Relaxed structures: R-3m KSmS2(10-14) on P4mm BaTiO3(210)

1 cell of KSmS2(10-14) on 1 of BaTiO3(210), with [1-210] along [001]; the film is strained by +2.2% and −1.9% in the plane and +0.2% along its normal. The learned potential PET-MAD placed the film on the substrate, for up to three pairs of terminations. DFT then relaxed up to 6 Å on each side of the interface, with the rest of the substrate held and the rest of the film rigid, and the same atoms of each slab alone.

The interface (11 Ba, 7 K, 33 O, 14 S, 7 Sm and 11 Ti atoms), relaxed in r2SCAN+rVV10:
83
Lattice="4.0379 0 0 0 8.891 0 0 0 51.84" pbc="T T F"
O 1.963 1.147 6.59
Ba 4.011 5.435 6.722
O 3.969 2.899 7.378
O 1.975 7.042 7.444
Ti 2.055 2.573 7.567
Ba 0.012 0.02 8.022
O 1.955 4.552 8.177
O 1.974 1.81 9.229
Ti 2.047 6.312 9.154
O 3.962 6.265 9.185
Ba 0.009 3.605 10.124
O 1.954 8.04 10.072
Ti 2.115 0.859 10.99
O 3.939 0.886 10.951
O 1.971 5.321 10.991
O 1.974 2.667 11.861
Ba 0.013 7.113 11.861
O 1.974 0 12.75
Ti 2.087 4.446 12.75
O 3.953 4.446 12.75
Ba 0.013 1.778 13.639
O 1.974 6.224 13.639
O 1.974 3.556 14.528
Ti 2.087 8.002 14.528
O 3.953 8.002 14.528
O 1.974 0.889 15.417
Ba 0.013 5.335 15.417
Ti 2.087 2.667 16.306
O 3.953 2.667 16.306
O 1.974 7.113 16.306
Ba 0.013 0 17.195
O 1.974 4.446 17.195
O 1.974 1.778 18.084
Ti 2.087 6.224 18.084
O 3.953 6.224 18.084
Ba 0.013 3.556 18.973
O 1.974 8.002 18.973
Ti 2.087 0.889 19.863
O 3.953 0.889 19.863
O 1.974 5.335 19.863
O 1.966 2.716 20.792
Ba 0.011 7.167 20.777
O 1.964 0.065 21.558
Ti 2.095 4.501 21.582
O 3.94 4.435 21.707
Ba 4.031 1.717 22.49
O 1.958 6.178 22.513
O 3.955 7.987 23.357
Ti 2.078 7.922 23.528
O 1.984 3.559 23.654
O 1.981 0.925 24.272
Ba 4.035 5.37 24.398
Ti 1.997 2.461 25.099
O 1.977 7.122 25.067
O 4.005 2.663 25.424
K 4.008 7.89 26.738
S 1.992 4.807 27.082
S 1.99 1.193 27.65
Sm 4.011 3.106 27.729
K 1.991 5.579 30.354
Sm 1.991 1.006 30.496
S 4.01 2.995 30.469
S 4.01 7.998 30.568
S 1.991 0.885 33.312
K 4.009 3.483 33.441
Sm 4.009 7.929 33.44
S 1.99 6.078 33.573
S 4.01 7.787 36.303
K 1.99 1.494 36.431
Sm 1.99 5.94 36.431
S 4.009 4.089 36.563
S 1.991 5.798 39.293
Sm 4.009 3.95 39.421
K 4.009 8.396 39.421
S 1.99 2.1 39.553
S 4.009 3.909 42.195
Sm 1.99 2.042 42.342
S 4.006 0.109 42.404
K 1.989 6.416 42.353
Sm 4.01 8.848 45.044
S 1.989 1.891 45.088
K 4.012 4.489 45.396
S 1.99 7.094 45.411

The strained slab of R-3m KSmS2(10-14) alone (7 K, 14 S and 7 Sm atoms), relaxed in r2SCAN+rVV10:
28
Lattice="4.0379 0 0 0 8.891 0 0 0 32" pbc="T T F"
S 1.992 5.026 6.932
K 4.012 7.562 6.929
S 1.992 1.227 7.225
Sm 4.011 3.209 7.278
Sm 1.992 1.066 10.023
S 4.011 3.06 9.968
K 1.992 5.595 10.039
S 4.011 8.048 10.161
S 1.992 0.989 12.879
K 4.009 3.587 13.008
Sm 4.01 8.033 13.007
S 1.991 6.182 13.139
S 4.011 7.891 15.869
K 1.99 1.598 15.998
Sm 1.991 6.043 15.997
S 4.01 4.193 16.13
S 1.992 5.902 18.86
Sm 4.01 4.054 18.988
K 4.009 8.499 18.988
S 1.991 2.204 19.12
S 4.01 4.013 21.761
Sm 1.991 2.146 21.909
K 1.99 6.52 21.92
S 4.007 0.213 21.971
Sm 4.011 0.061 24.611
S 1.99 1.995 24.655
K 4.012 4.593 24.963
S 1.991 7.198 24.978

The interface (11 Ba, 7 K, 33 O, 14 S, 7 Sm and 11 Ti atoms), relaxed in r2SCAN+rVV10:
83
Lattice="4.0379 0 0 0 8.891 0 0 0 53.76" pbc="T T F"
O 3.878 2.6 7.272
Ti 2.057 2.871 7.704
O 1.995 7.292 7.716
Ba 4.03 8.812 8.353
O 1.975 4.438 8.451
O 1.952 1.781 9.106
Ti 2.083 6.333 9.161
O 3.945 6.262 9.386
Ba 0.004 3.646 10.293
O 1.95 8.058 10.264
O 3.93 0.906 11.057
Ti 2.094 0.82 11.194
O 1.968 5.273 11.207
O 1.96 2.625 11.98
Ba 0.011 7.054 11.975
O 1.974 0 12.907
Ti 2.087 4.446 12.907
O 3.953 4.446 12.907
Ba 0.013 1.778 13.796
O 1.974 6.224 13.796
O 1.974 3.556 14.686
Ti 2.087 8.002 14.686
O 3.953 8.002 14.686
O 1.974 0.889 15.575
Ba 0.013 5.335 15.575
Ti 2.087 2.667 16.464
O 3.953 2.667 16.464
O 1.974 7.113 16.464
Ba 0.013 0 17.353
O 1.974 4.446 17.353
O 1.974 1.778 18.242
Ti 2.087 6.224 18.242
O 3.953 6.224 18.242
Ba 0.013 3.556 19.131
O 1.974 8.002 19.131
Ti 2.087 0.889 20.02
O 3.953 0.889 20.02
O 1.974 5.335 20.02
O 1.972 2.69 20.914
Ba 0.012 7.13 20.931
O 1.972 0.041 21.777
Ti 2.12 4.476 21.768
O 3.934 4.453 21.812
Ba 0.013 1.726 22.623
O 1.954 6.206 22.699
O 1.96 3.574 23.575
Ti 2.055 7.869 23.621
O 3.954 7.982 23.585
O 1.936 0.816 24.634
Ba 0.01 5.32 24.938
Ti 2.092 2.665 25.13
O 3.941 2.502 25.242
O 1.974 7.174 25.312
Ba 4.004 8.812 26.132
O 1.925 3.992 26.381
S 3.972 6.093 28.435
Sm 1.949 4.135 28.584
S 3.967 2.034 28.823
K 1.958 8.412 29.055
S 1.948 4.032 31.523
Sm 3.968 2.112 31.693
K 3.969 6.499 31.71
S 1.948 0.152 31.897
S 3.968 1.959 34.556
Sm 1.948 0.111 34.684
K 1.948 4.557 34.685
S 3.967 7.152 34.816
S 1.949 8.861 37.547
K 3.966 2.567 37.675
Sm 3.967 7.013 37.674
S 1.948 5.163 37.807
S 3.968 6.872 40.537
K 1.948 0.578 40.665
Sm 1.948 5.024 40.665
S 3.967 3.174 40.797
S 1.948 4.983 43.438
S 1.945 1.183 43.648
Sm 3.967 3.115 43.586
K 3.966 7.489 43.597
Sm 1.949 1.031 46.288
S 3.966 2.965 46.332
K 1.95 5.563 46.64
S 3.967 8.168 46.655
